Relaxed surfaces of LuCoNi (Imma)

Miller indices refer to the conventional cell with roughly a = 5.0 Å, b = 4.8 Å, c = 7.2 Å. A slab's termination, or an adsorbate's site, needn't be the most stable one. Unless it was free, the lattice is the bulk crystal's, which may come from another functional.

A (011) slab with N added as an adsorbate (8 Co, 8 Lu, 1 N and 8 Ni atoms, net moment 11.2 μB), relaxed in RPBE with the first 15 atoms held:
25
Lattice="5.0882 0 0 0.0135 8.8052 0 0 0 23.42" pbc="T T F"
Co 3.828 2.207 6.617
Lu 1.212 0.66 6.855
Lu 3.75 5.126 6.897
Ni 3.709 0.636 8.404
Ni 2.427 2.897 8.415
Co 5.036 2.911 8.399
Ni 1.191 5.11 8.441
Ni 5.02 7.266 8.438
Co 2.449 7.266 8.502
Lu 1.124 0.651 9.957
Lu 3.676 5.048 9.954
Co 1.119 3.584 10.458
Co 3.682 7.981 10.462
Lu 3.665 2.109 10.963
Lu 1.126 6.517 10.966
Co 2.327 4.28 12.368
Ni 1.065 2.147 12.525
Ni 3.724 6.493 12.531
Ni 2.417 8.652 12.54
Co 4.886 8.666 12.532
Ni 4.946 4.351 12.553
N 3.436 4.907 13.758
Lu 3.565 2.523 14.12
Lu 1.555 6.285 14.105
Co 1.026 0.613 14.305

A (011) slab (8 Co, 8 Lu and 8 Ni atoms, net moment 11.2 μB), relaxed in RPBE with the first 15 atoms held:
24
Lattice="5.0882 0 0 0.0135 8.8052 0 0 0 23.42" pbc="T T F"
Co 3.828 2.207 6.617
Lu 1.212 0.66 6.855
Lu 3.75 5.126 6.897
Ni 3.709 0.636 8.404
Ni 2.427 2.897 8.415
Co 5.036 2.911 8.399
Ni 1.191 5.11 8.441
Ni 5.02 7.266 8.438
Co 2.449 7.266 8.502
Lu 1.124 0.651 9.957
Lu 3.676 5.048 9.954
Co 1.119 3.584 10.458
Co 3.682 7.981 10.462
Lu 3.665 2.109 10.963
Lu 1.126 6.517 10.966
Co 2.351 4.298 12.421
Ni 1.077 2.124 12.516
Ni 4.87 4.299 12.48
Ni 3.613 6.457 12.478
Ni 2.378 8.667 12.506
Co 4.858 8.655 12.521
Lu 1.054 6.437 14.023
Lu 3.577 2.098 14.065
Co 0.966 0.555 14.303
